Relaxed structures from a DFT study of Mg at the Σ3 (111)[1-10] symmetric tilt grain boundary in bcc Mo

They can include metastable forms and reference structures, such as a clean host or a free molecule. Learned potentials proposed many of the starting structures, and made any amorphous part.

A periodic cell (1 Mg and 119 Mo atoms), relaxed in r2SCAN with the first 20 atoms held:
120
Lattice="8.9117 0 0 4.4559 7.7178 0 0 0 27.8113" pbc="T T T"
Mo 3.343 1.931 0.007
Mo 7.799 1.931 0.007
Mo 5.571 5.79 0.007
Mo 10.027 5.79 0.007
Mo 1.059 0.777 1.217
Mo 5.514 0.777 1.217
Mo 3.287 4.636 1.217
Mo 7.742 4.636 1.217
Mo 5.517 3.34 1.918
Mo 9.973 3.34 1.918
Mo 7.745 7.199 1.918
Mo 12.201 7.199 1.918
Mo 5.622 3.091 25.906
Mo 10.078 3.091 25.906
Mo 7.85 6.95 25.906
Mo 12.306 6.95 25.906
Mo 1.17 0.511 26.603
Mo 5.626 0.511 26.603
Mo 3.398 4.37 26.603
Mo 7.854 4.37 26.603
Mo 3.285 2.067 2.857
Mo 7.74 2.066 2.857
Mo 5.513 5.925 2.858
Mo 9.969 5.926 2.856
Mo 1.061 0.775 3.789
Mo 5.517 0.775 3.789
Mo 3.288 4.635 3.79
Mo 7.745 4.635 3.789
Mo 5.514 3.356 4.678
Mo 9.969 3.357 4.678
Mo 7.742 7.215 4.678
Mo 12.197 7.215 4.679
Mo 3.286 2.07 5.58
Mo 7.74 2.07 5.581
Mo 5.513 5.927 5.58
Mo 9.969 5.928 5.582
Mo 1.057 0.785 6.499
Mo 5.513 0.785 6.5
Mo 3.285 4.644 6.5
Mo 7.742 4.644 6.5
Mo 5.513 3.361 7.408
Mo 9.969 3.361 7.406
Mo 7.74 7.22 7.406
Mo 12.198 7.22 7.406
Mo 3.284 2.078 8.322
Mo 7.741 2.078 8.321
Mo 5.513 5.938 8.322
Mo 9.969 5.938 8.325
Mo 1.057 0.794 9.229
Mo 5.512 0.79 9.228
Mo 3.28 4.654 9.23
Mo 7.744 4.654 9.229
Mo 5.515 3.358 10.108
Mo 9.971 3.358 10.114
Mo 7.745 7.215 10.119
Mo 12.197 7.215 10.116
Mo 5.514 5.944 11.048
Mo 3.289 2.084 11.053
Mo 7.736 2.085 11.05
Mo 9.969 5.945 11.07
Mo 1.062 0.785 11.972
Mo 5.517 0.79 12.005
Mo 3.283 4.646 11.991
Mo 7.749 4.645 11.994
Mo 9.969 3.347 12.674
Mo 5.514 3.377 12.662
Mo 7.731 7.229 12.689
Mo 12.211 7.23 12.681
Mo 3.339 1.927 13.918
Mo 7.795 1.927 13.918
Mo 5.567 5.795 13.91
Mo 10.026 5.78 13.963
Mo 5.628 3.042 15.054
Mo 10.079 3.095 15.095
Mo 7.875 6.91 15.103
Mo 12.28 6.909 15.097
Mo 1.165 0.503 15.82
Mo 5.62 0.532 15.872
Mo 3.42 4.348 15.865
Mo 7.818 4.347 15.866
Mo 3.355 1.758 16.736
Mo 7.898 1.753 16.737
Mo 5.622 5.673 16.729
Mo 10.081 5.634 16.754
Mg 5.628 3.059 17.728
Mo 10.078 3.072 17.697
Mo 7.846 6.933 17.7
Mo 12.309 6.932 17.698
Mo 5.626 0.442 18.609
Mo 1.171 0.491 18.589
Mo 3.359 4.378 18.605
Mo 7.894 4.379 18.607
Mo 3.416 1.795 19.475
Mo 7.837 1.794 19.479
Mo 5.625 5.619 19.468
Mo 10.082 5.643 19.489
Mo 10.082 3.056 20.422
Mo 7.84 6.937 20.424
Mo 12.324 6.937 20.424
Mo 5.627 3.071 20.47
Mo 1.171 0.497 21.299
Mo 5.626 0.489 21.319
Mo 3.389 4.364 21.319
Mo 7.863 4.364 21.319
Mo 3.395 1.783 22.245
Mo 7.859 1.783 22.245
Mo 5.627 5.648 22.245
Mo 10.082 5.643 22.232
Mo 5.627 3.073 23.134
Mo 10.083 3.068 23.139
Mo 7.851 6.935 23.138
Mo 12.315 6.935 23.137
Mo 1.168 0.51 24.033
Mo 5.625 0.509 24.032
Mo 3.395 4.371 24.032
Mo 7.854 4.37 24.032
Mo 3.402 1.792 24.961
Mo 7.853 1.791 24.961
Mo 5.627 5.646 24.959
Mo 10.083 5.649 24.96

A periodic cell (1 Mg and 119 Mo atoms), relaxed in r2SCAN with the first 20 atoms held:
120
Lattice="8.9117 0 0 4.4559 7.7178 0 0 0 27.8113" pbc="T T T"
Mo 3.343 1.931 0.007
Mo 7.799 1.931 0.007
Mo 5.571 5.79 0.007
Mo 10.027 5.79 0.007
Mo 1.059 0.777 1.217
Mo 5.514 0.777 1.217
Mo 3.287 4.636 1.217
Mo 7.742 4.636 1.217
Mo 5.517 3.34 1.918
Mo 9.973 3.34 1.918
Mo 7.745 7.199 1.918
Mo 12.201 7.199 1.918
Mo 5.622 3.091 25.906
Mo 10.078 3.091 25.906
Mo 7.85 6.95 25.906
Mo 12.306 6.95 25.906
Mo 1.17 0.511 26.603
Mo 5.626 0.511 26.603
Mo 3.398 4.37 26.603
Mo 7.854 4.37 26.603
Mo 3.284 2.064 2.853
Mo 7.742 2.063 2.853
Mo 5.513 5.925 2.854
Mo 9.969 5.923 2.858
Mo 1.062 0.771 3.792
Mo 5.517 0.769 3.789
Mo 3.288 4.631 3.789
Mo 7.747 4.632 3.789
Mo 5.515 3.35 4.669
Mo 9.971 3.352 4.678
Mo 7.742 7.21 4.678
Mo 12.2 7.21 4.678
Mo 3.291 2.065 5.583
Mo 7.74 2.066 5.582
Mo 5.515 5.917 5.584
Mo 9.971 5.922 5.585
Mo 1.06 0.777 6.499
Mo 5.516 0.775 6.502
Mo 3.287 4.636 6.501
Mo 7.745 4.637 6.501
Mo 5.517 3.35 7.404
Mo 9.972 3.345 7.41
Mo 7.741 7.213 7.41
Mo 12.204 7.214 7.411
Mo 3.281 2.062 8.321
Mo 7.752 2.062 8.321
Mo 5.517 5.934 8.321
Mo 9.972 5.926 8.338
Mo 5.515 0.77 9.232
Mo 3.281 4.644 9.23
Mo 7.751 4.644 9.23
Mo 1.062 0.778 9.257
Mo 5.519 3.349 10.03
Mo 9.974 3.322 10.118
Mo 7.725 7.216 10.119
Mo 12.225 7.216 10.119
Mo 9.973 5.923 11.042
Mo 3.311 2.081 11.079
Mo 7.726 2.078 11.073
Mo 5.517 5.895 11.091
Mo 5.517 0.723 11.974
Mo 1.066 0.77 12.034
Mo 3.253 4.661 11.974
Mo 7.784 4.663 11.979
Mg 5.519 3.338 12.604
Mo 9.972 3.366 12.694
Mo 7.763 7.202 12.703
Mo 12.184 7.203 12.7
Mo 7.817 1.915 13.949
Mo 10.028 5.792 13.922
Mo 3.335 1.913 13.96
Mo 5.577 5.816 13.984
Mo 5.627 3.082 15.076
Mo 10.091 3.073 15.119
Mo 7.839 6.938 15.128
Mo 12.333 6.934 15.124
Mo 5.629 0.517 15.803
Mo 3.399 4.369 15.832
Mo 7.856 4.367 15.821
Mo 1.171 0.522 15.864
Mo 3.405 1.791 16.77
Mo 7.858 1.792 16.765
Mo 5.631 5.647 16.776
Mo 10.088 5.65 16.767
Mo 5.628 3.083 17.675
Mo 10.083 3.088 17.707
Mo 7.857 6.945 17.702
Mo 12.31 6.946 17.704
Mo 1.175 0.508 18.595
Mo 5.632 0.509 18.588
Mo 3.405 4.362 18.59
Mo 7.858 4.361 18.589
Mo 3.408 1.798 19.489
Mo 7.852 1.799 19.489
Mo 5.63 5.649 19.488
Mo 10.086 5.656 19.49
Mo 5.63 3.081 20.414
Mo 10.085 3.082 20.413
Mo 7.858 6.938 20.412
Mo 12.313 6.938 20.413
Mo 1.173 0.508 21.319
Mo 5.629 0.506 21.317
Mo 3.4 4.367 21.319
Mo 7.858 4.367 21.318
Mo 3.401 1.79 22.24
Mo 7.858 1.79 22.239
Mo 5.63 5.651 22.24
Mo 10.085 5.65 22.239
Mo 5.629 3.078 23.138
Mo 10.085 3.079 23.143
Mo 7.857 6.938 23.141
Mo 12.312 6.938 23.142
Mo 1.17 0.514 24.033
Mo 5.626 0.515 24.033
Mo 3.398 4.373 24.033
Mo 7.853 4.373 24.033
Mo 3.4 1.792 24.964
Mo 7.855 1.792 24.963
Mo 5.628 5.651 24.963
Mo 10.083 5.651 24.964

A slab (1 Mg and 119 Mo atoms), relaxed in r2SCAN with the first 20 atoms held:
120
Lattice="8.9117 0 0 4.4559 7.7178 0 0 0 39.11" pbc="T T F"
Mo 5.629 3.098 18.113
Mo 10.085 3.098 18.113
Mo 7.857 6.957 18.113
Mo 12.313 6.957 18.113
Mo 1.177 0.522 18.783
Mo 5.633 0.522 18.783
Mo 3.405 4.381 18.783
Mo 7.861 4.381 18.783
Mo 3.335 1.945 20.019
Mo 7.791 1.945 20.019
Mo 5.563 5.804 20.019
Mo 10.019 5.804 20.019
Mo 1.04 0.786 21.205
Mo 5.496 0.786 21.205
Mo 3.268 4.644 21.205
Mo 7.724 4.644 21.205
Mo 5.498 3.351 21.928
Mo 9.954 3.351 21.928
Mo 7.726 7.21 21.928
Mo 12.182 7.21 21.928
Mg 3.405 1.808 6.058
Mo 7.861 1.77 6.488
Mo 5.601 5.678 6.49
Mo 10.121 5.678 6.49
Mo 12.317 6.954 7.227
Mo 5.705 3.131 7.271
Mo 10.018 3.131 7.271
Mo 7.861 6.867 7.269
Mo 1.217 0.54 7.965
Mo 5.593 0.54 7.965
Mo 3.405 4.333 7.964
Mo 7.861 4.378 8.042
Mo 3.405 1.804 8.92
Mo 7.861 1.773 8.95
Mo 5.604 5.68 8.95
Mo 10.119 5.68 8.95
Mo 12.317 6.95 9.84
Mo 5.643 3.096 9.856
Mo 10.08 3.096 9.856
Mo 7.861 6.94 9.854
Mo 1.18 0.518 10.786
Mo 5.632 0.519 10.787
Mo 3.406 4.376 10.787
Mo 7.862 4.378 10.787
Mo 3.406 1.804 11.66
Mo 7.861 1.8 11.698
Mo 5.628 5.667 11.698
Mo 10.095 5.667 11.698
Mo 5.634 3.089 12.61
Mo 10.09 3.089 12.61
Mo 7.862 6.949 12.61
Mo 12.318 6.949 12.607
Mo 1.189 0.523 13.507
Mo 5.624 0.522 13.507
Mo 3.406 4.363 13.508
Mo 7.862 4.375 13.509
Mo 3.407 1.801 14.43
Mo 7.863 1.798 14.422
Mo 5.633 5.66 14.423
Mo 10.092 5.661 14.423
Mo 5.637 3.09 15.324
Mo 10.089 3.09 15.324
Mo 7.863 6.945 15.322
Mo 12.319 6.947 15.317
Mo 1.174 0.522 16.221
Mo 5.634 0.522 16.221
Mo 3.404 4.385 16.221
Mo 7.86 4.382 16.22
Mo 3.407 1.801 17.147
Mo 7.863 1.8 17.154
Mo 5.634 5.661 17.154
Mo 10.092 5.661 17.154
Mo 3.266 2.073 22.868
Mo 7.722 2.073 22.867
Mo 5.494 5.932 22.866
Mo 9.95 5.932 22.866
Mo 1.042 0.782 23.799
Mo 5.498 0.782 23.799
Mo 3.27 4.64 23.799
Mo 7.726 4.641 23.8
Mo 5.494 3.359 24.685
Mo 9.95 3.359 24.685
Mo 7.722 7.217 24.685
Mo 12.178 7.217 24.684
Mo 3.266 2.07 25.587
Mo 7.722 2.07 25.587
Mo 5.494 5.929 25.587
Mo 9.95 5.929 25.587
Mo 1.039 0.783 26.494
Mo 5.495 0.783 26.494
Mo 3.267 4.641 26.495
Mo 7.723 4.641 26.494
Mo 5.495 3.357 27.411
Mo 9.951 3.357 27.411
Mo 7.723 7.216 27.411
Mo 12.179 7.216 27.411
Mo 3.267 2.071 28.325
Mo 7.723 2.071 28.325
Mo 5.495 5.93 28.325
Mo 9.95 5.93 28.325
Mo 1.039 0.782 29.26
Mo 5.495 0.782 29.26
Mo 3.267 4.641 29.26
Mo 7.723 4.641 29.26
Mo 5.495 3.355 30.153
Mo 9.951 3.355 30.153
Mo 7.723 7.214 30.153
Mo 12.179 7.214 30.153
Mo 3.267 2.066 31.158
Mo 7.723 2.066 31.158
Mo 5.495 5.925 31.158
Mo 9.951 5.925 31.158
Mo 1.039 0.781 31.882
Mo 5.495 0.781 31.882
Mo 3.267 4.64 31.882
Mo 7.723 4.64 31.882
Mo 5.495 3.349 32.606
Mo 9.951 3.349 32.606
Mo 7.723 7.207 32.606
Mo 12.179 7.207 32.606

A slab (1 Mg and 120 Mo atoms), relaxed in r2SCAN with the first 20 atoms held:
121
Lattice="8.9117 0 0 4.4559 7.7178 0 0 0 39.11" pbc="T T F"
Mo 5.629 3.098 18.113
Mo 10.085 3.098 18.113
Mo 7.857 6.957 18.113
Mo 12.313 6.957 18.113
Mo 1.177 0.522 18.783
Mo 5.633 0.522 18.783
Mo 3.405 4.381 18.783
Mo 7.861 4.381 18.783
Mo 3.335 1.945 20.019
Mo 7.791 1.945 20.019
Mo 5.563 5.804 20.019
Mo 10.019 5.804 20.019
Mo 1.04 0.786 21.205
Mo 5.496 0.786 21.205
Mo 3.268 4.644 21.205
Mo 7.724 4.644 21.205
Mo 5.498 3.351 21.928
Mo 9.954 3.351 21.928
Mo 7.726 7.21 21.928
Mo 12.182 7.21 21.928
Mg 3.404 4.376 5.249
Mo 3.404 1.733 6.491
Mo 7.86 1.801 6.465
Mo 5.692 5.696 6.49
Mo 10.028 5.696 6.49
Mo 5.609 3.105 7.184
Mo 10.112 3.105 7.184
Mo 12.316 6.923 7.185
Mo 7.861 6.949 7.262
Mo 1.158 0.527 7.956
Mo 5.652 0.527 7.956
Mo 3.405 4.376 8.049
Mo 7.861 4.353 7.958
Mo 7.861 1.804 8.928
Mo 3.405 1.806 8.956
Mo 5.631 5.662 8.956
Mo 10.09 5.662 8.956
Mo 5.647 3.082 9.866
Mo 10.075 3.081 9.866
Mo 7.861 6.949 9.871
Mo 12.317 6.966 9.866
Mo 1.174 0.52 10.79
Mo 5.636 0.521 10.79
Mo 3.405 4.378 10.785
Mo 7.861 4.375 10.79
Mo 3.405 1.809 11.697
Mo 7.861 1.806 11.701
Mo 5.63 5.662 11.696
Mo 10.092 5.662 11.696
Mo 5.632 3.09 12.607
Mo 10.091 3.09 12.607
Mo 7.862 6.948 12.621
Mo 12.317 6.946 12.607
Mo 1.178 0.515 13.518
Mo 5.633 0.515 13.518
Mo 3.406 4.375 13.523
Mo 7.862 4.376 13.518
Mo 3.406 1.801 14.421
Mo 7.862 1.801 14.42
Mo 5.634 5.659 14.422
Mo 10.091 5.659 14.423
Mo 5.636 3.088 15.332
Mo 10.089 3.088 15.332
Mo 7.862 6.949 15.329
Mo 12.318 6.95 15.332
Mo 1.176 0.524 16.221
Mo 5.631 0.524 16.221
Mo 3.404 4.383 16.22
Mo 7.859 4.383 16.221
Mo 3.407 1.801 17.16
Mo 7.862 1.802 17.164
Mo 5.635 5.66 17.16
Mo 10.091 5.66 17.16
Mo 3.266 2.073 22.866
Mo 7.722 2.073 22.865
Mo 5.494 5.932 22.865
Mo 9.95 5.932 22.865
Mo 1.042 0.782 23.8
Mo 5.498 0.782 23.8
Mo 3.27 4.641 23.8
Mo 7.726 4.641 23.8
Mo 5.494 3.359 24.684
Mo 9.95 3.359 24.684
Mo 7.722 7.218 24.684
Mo 12.178 7.218 24.684
Mo 3.266 2.07 25.587
Mo 7.722 2.07 25.587
Mo 5.494 5.929 25.587
Mo 9.95 5.929 25.587
Mo 1.039 0.783 26.493
Mo 5.495 0.783 26.493
Mo 3.267 4.641 26.493
Mo 7.723 4.641 26.493
Mo 5.495 3.357 27.41
Mo 9.951 3.357 27.41
Mo 7.723 7.216 27.41
Mo 12.179 7.216 27.41
Mo 3.267 2.071 28.324
Mo 7.723 2.071 28.324
Mo 5.495 5.93 28.324
Mo 9.95 5.93 28.324
Mo 1.039 0.782 29.259
Mo 5.495 0.782 29.259
Mo 3.267 4.641 29.259
Mo 7.723 4.641 29.259
Mo 5.495 3.355 30.152
Mo 9.951 3.355 30.152
Mo 7.723 7.214 30.152
Mo 12.179 7.214 30.152
Mo 3.267 2.066 31.158
Mo 7.723 2.066 31.158
Mo 5.495 5.925 31.158
Mo 9.951 5.925 31.158
Mo 1.039 0.781 31.881
Mo 5.495 0.781 31.881
Mo 3.267 4.64 31.881
Mo 7.723 4.64 31.881
Mo 5.495 3.349 32.605
Mo 9.951 3.349 32.605
Mo 7.723 7.207 32.605
Mo 12.179 7.207 32.605

A slab (1 Mg and 119 Mo atoms), relaxed in r2SCAN with the first 20 atoms held:
120
Lattice="8.9117 0 0 4.4559 7.7178 0 0 0 39.11" pbc="T T F"
Mo 5.629 3.098 18.113
Mo 10.085 3.098 18.113
Mo 7.857 6.957 18.113
Mo 12.313 6.957 18.113
Mo 1.177 0.522 18.783
Mo 5.633 0.522 18.783
Mo 3.405 4.381 18.783
Mo 7.861 4.381 18.783
Mo 3.335 1.945 20.019
Mo 7.791 1.945 20.019
Mo 5.563 5.804 20.019
Mo 10.019 5.804 20.019
Mo 1.04 0.786 21.205
Mo 5.496 0.786 21.205
Mo 3.268 4.644 21.205
Mo 7.724 4.644 21.205
Mo 5.498 3.351 21.928
Mo 9.954 3.351 21.928
Mo 7.726 7.21 21.928
Mo 12.182 7.21 21.928
Mo 7.862 1.751 6.504
Mo 5.585 5.692 6.506
Mo 10.138 5.692 6.506
Mo 12.318 6.956 7.243
Mo 5.685 3.122 7.275
Mo 10.039 3.122 7.276
Mo 7.862 6.896 7.273
Mo 1.199 0.532 8.038
Mo 5.613 0.532 8.038
Mo 3.406 4.362 8.037
Mo 7.862 4.383 8.024
Mo 3.406 1.809 8.82
Mo 7.862 1.778 8.952
Mo 5.609 5.681 8.953
Mo 10.115 5.681 8.953
Mo 5.645 3.099 9.844
Mo 10.079 3.099 9.844
Mo 7.862 6.941 9.843
Mo 12.318 6.953 9.878
Mo 1.191 0.528 10.778
Mo 5.621 0.528 10.778
Mo 3.406 4.365 10.778
Mo 7.862 4.38 10.78
Mo 3.406 1.806 11.656
Mo 7.862 1.808 11.705
Mo 5.634 5.666 11.705
Mo 10.09 5.666 11.706
Mo 5.635 3.092 12.613
Mo 10.09 3.091 12.613
Mo 7.862 6.95 12.613
Mo 12.318 6.95 12.605
Mo 1.19 0.524 13.513
Mo 5.623 0.524 13.513
Mo 3.406 4.364 13.513
Mo 7.862 4.376 13.514
Mo 3.407 1.802 14.429
Mo 7.863 1.798 14.423
Mo 5.632 5.662 14.424
Mo 10.093 5.662 14.423
Mo 5.637 3.091 15.327
Mo 10.09 3.091 15.327
Mo 7.863 6.946 15.326
Mo 12.319 6.948 15.324
Mo 1.175 0.524 16.219
Mo 5.633 0.524 16.219
Mo 3.404 4.385 16.219
Mo 7.86 4.383 16.218
Mo 3.407 1.801 17.149
Mo 7.863 1.8 17.156
Mo 5.634 5.661 17.156
Mo 10.092 5.661 17.156
Mo 3.266 2.073 22.87
Mo 7.722 2.073 22.869
Mo 5.494 5.932 22.869
Mo 9.95 5.932 22.869
Mo 1.04 0.78 23.795
Mo 5.499 0.78 23.795
Mo 3.27 4.643 23.795
Mo 7.725 4.641 23.797
Mo 5.493 3.359 24.688
Mo 9.95 3.359 24.688
Mo 7.721 7.218 24.689
Mo 12.177 7.219 24.693
Mo 3.266 2.071 25.58
Mo 7.722 2.072 25.586
Mo 5.495 5.928 25.586
Mo 9.949 5.928 25.586
Mo 1.04 0.785 26.507
Mo 5.493 0.785 26.507
Mo 3.267 4.641 26.507
Mo 7.723 4.643 26.493
Mo 5.492 3.356 27.413
Mo 9.954 3.356 27.413
Mo 7.723 7.22 27.412
Mo 12.179 7.217 27.408
Mo 3.267 2.072 28.333
Mo 7.722 2.069 28.328
Mo 5.491 5.933 28.328
Mo 9.954 5.933 28.328
Mo 1.025 0.775 29.246
Mo 5.508 0.775 29.246
Mo 7.723 4.643 29.237
Mo 3.267 4.658 29.246
Mo 5.492 3.355 30.157
Mo 9.953 3.355 30.157
Mo 7.723 7.219 30.158
Mo 12.178 7.215 30.185
Mo 7.723 2.045 31.145
Mo 3.267 2.068 31.065
Mo 5.476 5.937 31.146
Mo 9.97 5.937 31.146
Mo 7.722 4.643 31.846
Mo 1.06 0.796 31.93
Mo 5.473 0.796 31.93
Mo 3.267 4.619 31.93
Mo 5.558 3.389 32.625
Mo 9.887 3.389 32.625
Mo 7.723 7.139 32.625
Mo 12.178 7.211 32.653
Mg 3.267 2.069 33.861
